Relaxed structures: R-3m NaErS2(10-14) on P4/nmm PbClF(001)

1 cell of NaErS2(10-14) on 2 of PbClF(001), with [1-210] along [100]; the film is strained by +4.4% and +2.8% in the plane and −1.3% along its normal. The learned potential PET-MAD placed the film on the substrate, for up to three pairs of terminations. DFT then relaxed up to 6 Å on each side of the interface, with the rest of the substrate held and the rest of the film rigid, and the same atoms of each slab alone.

The interface (12 Cl, 7 Er, 12 F, 7 Na, 12 Pb and 14 S atoms), relaxed in r2SCAN+rVV10:
64
Lattice="4.0876 0 0 0 8.1752 0 0 0 51.84" pbc="T T F"
Cl 2.05 0.005 6.524
Cl 2.05 4.093 6.524
Pb 4.081 2.035 7.61
Pb 4.081 6.123 7.61
F 0.001 0.006 9.107
F 2.046 2.047 9.103
F 0.001 4.093 9.107
F 2.046 6.135 9.103
Pb 2.044 0.002 10.588
Pb 2.044 4.089 10.588
Cl 0 2.044 11.656
Cl 0 6.131 11.656
Cl 2.044 0 13.797
Cl 2.044 4.088 13.797
Pb 0 2.044 14.842
Pb 0 6.131 14.842
F 0 0 16.323
F 2.044 2.044 16.323
F 0 4.088 16.323
F 2.044 6.131 16.323
Pb 2.044 0 17.805
Pb 2.044 4.088 17.805
Cl 0 2.044 18.85
Cl 0 6.131 18.85
Cl 2.044 0 20.991
Cl 2.044 4.088 20.991
Pb 4.087 2.067 22.026
Pb 4.086 6.108 22.061
F 4.087 0.004 23.512
F 2.043 2.033 23.518
F 4.086 4.084 23.548
F 2.042 6.15 23.534
Pb 2.043 0.033 24.941
Pb 2.042 4.048 25.112
Cl 4.087 6.166 25.925
Cl 4.085 2.014 25.96
S 2.042 4.228 28.349
Na 4.085 2.021 28.61
Er 4.086 6.009 28.609
S 2.042 7.898 28.573
Na 2.042 3.94 31.248
S 4.086 6.16 31.25
Er 2.042 8.026 31.268
S 4.086 1.712 31.358
Er 4.086 1.815 34.041
Na 4.086 5.901 34.042
S 2.043 8.071 33.973
S 2.041 3.736 34.111
S 4.086 1.875 36.727
Er 2.042 3.794 36.794
Na 2.042 7.881 36.795
S 4.084 5.715 36.864
Na 4.086 1.685 39.549
S 2.043 3.855 39.481
Er 4.086 5.773 39.548
S 2.041 7.694 39.618
S 4.085 1.477 42.344
S 4.086 5.872 42.281
Na 2.041 3.691 42.362
Er 2.042 7.74 42.364
Er 4.086 1.695 44.963
Na 0.003 5.627 45.129
S 2.044 7.951 45.076
S 2.044 3.452 45.219

The strained slab of R-3m NaErS2(10-14) alone (7 Er, 7 Na and 14 S atoms), relaxed in r2SCAN+rVV10:
28
Lattice="4.0876 0 0 0 8.1752 0 0 0 30.24" pbc="T T F"
Na 0.003 2.061 6.828
S 2.043 4.258 6.757
S 2.043 7.875 6.9
Er 4.086 5.992 7.025
Na 2.043 3.952 9.578
S 4.086 6.195 9.6
Er 2.043 8.081 9.587
S 4.087 1.745 9.668
S 2.043 8.112 12.296
Er 4.087 1.856 12.364
S 2.041 3.777 12.434
Na 4.086 5.942 12.365
S 4.087 1.917 15.05
Er 2.043 3.835 15.118
Na 2.043 7.922 15.119
S 4.085 5.756 15.188
S 2.043 3.896 17.804
Na 4.086 1.726 17.872
Er 4.087 5.815 17.871
S 2.041 7.735 17.941
S 4.087 5.913 20.605
S 4.085 1.518 20.667
Na 2.042 3.732 20.686
Er 2.043 7.781 20.687
Er 4.087 1.736 23.286
S 2.044 7.992 23.4
S 2.045 3.493 23.542
Na 0.004 5.668 23.453
